Relaxed structures from a DFT study of the etch step (*O)3SiCl + HF(g) + NH3(g) → (*O)3SiF + HCl(g) + NH3(g) (HF replacing Cl, with NH3 as the proton's relay) on α-cristobalite SiO2(101) with 4.9 Cl per nm²

They can include metastable forms, forms that only their symmetry keeps from distorting, and reference structures, such as a clean host or a free molecule. Many lattices were held, and may come from another functional. Learned potentials proposed many of the starting structures, and made any amorphous part.

A slab (7 Cl, 1 F, 8 H, 56 O and 32 Si atoms), relaxed in r2SCAN+rVV10 with the first 40 atoms held:
104
Lattice="12.8567 0 0 -2.0524 12.6918 0 0 0 25" pbc="T T F"
H 7.08 2.814 6
H 3.353 5.987 6
H -0.375 9.16 6
H 8.755 12.333 6
H 1.73 0.184 6.474
H 10.859 3.357 6.474
H 7.132 6.53 6.474
H 3.405 9.703 6.474
O 5.86 1.102 7.332
O 2.133 4.275 7.332
O 11.262 7.448 7.332
O 7.535 10.621 7.332
Si 6.589 2.542 7.355
Si 2.862 5.715 7.355
Si -0.866 8.888 7.355
Si 8.264 12.061 7.355
Si 2.254 0.295 7.843
O 9.267 0.518 7.774
Si 11.383 3.467 7.843
O 5.539 3.691 7.774
Si 7.656 6.64 7.843
O 1.812 6.864 7.774
Si 3.929 9.813 7.843
O 10.941 10.037 7.774
O 0 2.816 7.898
O 9.129 5.989 7.898
O 5.402 9.162 7.898
O 1.675 12.335 7.898
Si 5.232 0.017 8.345
O 2.383 1.84 8.29
Si 1.505 3.19 8.345
O 11.512 5.013 8.29
Si 10.634 6.363 8.345
O 7.785 8.186 8.29
Si 6.907 9.536 8.345
O 4.058 11.358 8.29
O 7.806 2.577 8.414
O 4.078 5.75 8.414
O 0.351 8.923 8.414
O 9.481 12.096 8.414
Si 9.103 1.718 8.844
Si 5.377 4.893 8.843
Si 1.649 8.065 8.841
Si 10.78 11.238 8.843
O 10.408 2.673 8.867
O 6.681 5.848 8.867
O 2.954 9.02 8.868
O -0.774 12.195 8.867
O 5.265 0.653 9.832
O 1.535 3.819 9.835
O 10.667 6.987 9.837
O 6.948 10.173 9.831
O 8.897 1.112 10.324
O 5.175 4.295 10.327
O 1.447 7.452 10.319
O 10.59 10.632 10.325
Si 4.753 0.397 11.341
Si 1.032 3.574 11.348
Si 6.437 9.903 11.337
O 0.288 2.143 11.398
O 9.438 5.305 11.412
Si 10.169 6.742 11.352
O 5.711 8.462 11.351
O 1.956 11.656 11.363
O 11.032 0.611 11.802
Si 9.557 1.271 11.792
O 3.716 1.556 11.77
O 7.31 3.796 11.802
Si 5.836 4.457 11.793
O -0.002 4.74 11.77
O 3.586 6.96 11.795
Si 2.115 7.627 11.78
O 9.129 7.904 11.766
O -0.145 10.139 11.836
Si -1.616 10.805 11.796
O 5.384 11.048 11.764
O 9.707 2.828 12.196
O 5.985 6.011 12.208
O 2.271 9.189 12.157
O -1.465 12.365 12.186
Si 12.516 0.983 12.322
Si 8.795 4.149 12.331
Si 5.072 7.334 12.308
Si 1.354 10.503 12.313
O 5.995 0.445 12.371
O 2.282 3.64 12.367
O 11.419 6.821 12.37
O 7.674 9.97 12.372
O 8.603 0.504 12.839
Si 3.562 2.771 12.829
O 4.882 3.694 12.843
Si -0.155 5.954 12.83
O 1.162 6.882 12.843
Si 8.966 9.115 12.828
O 10.273 10.057 12.844
Si 5.232 12.274 12.804
Cl 5.009 8.005 14.213
Cl 1.377 11.107 14.24
Cl 12.446 1.575 14.252
Cl 8.726 4.737 14.262
F 5.01 11.716 14.254
Cl 3.282 2.082 14.699
Cl -0.43 5.259 14.699
Cl 8.706 8.414 14.697
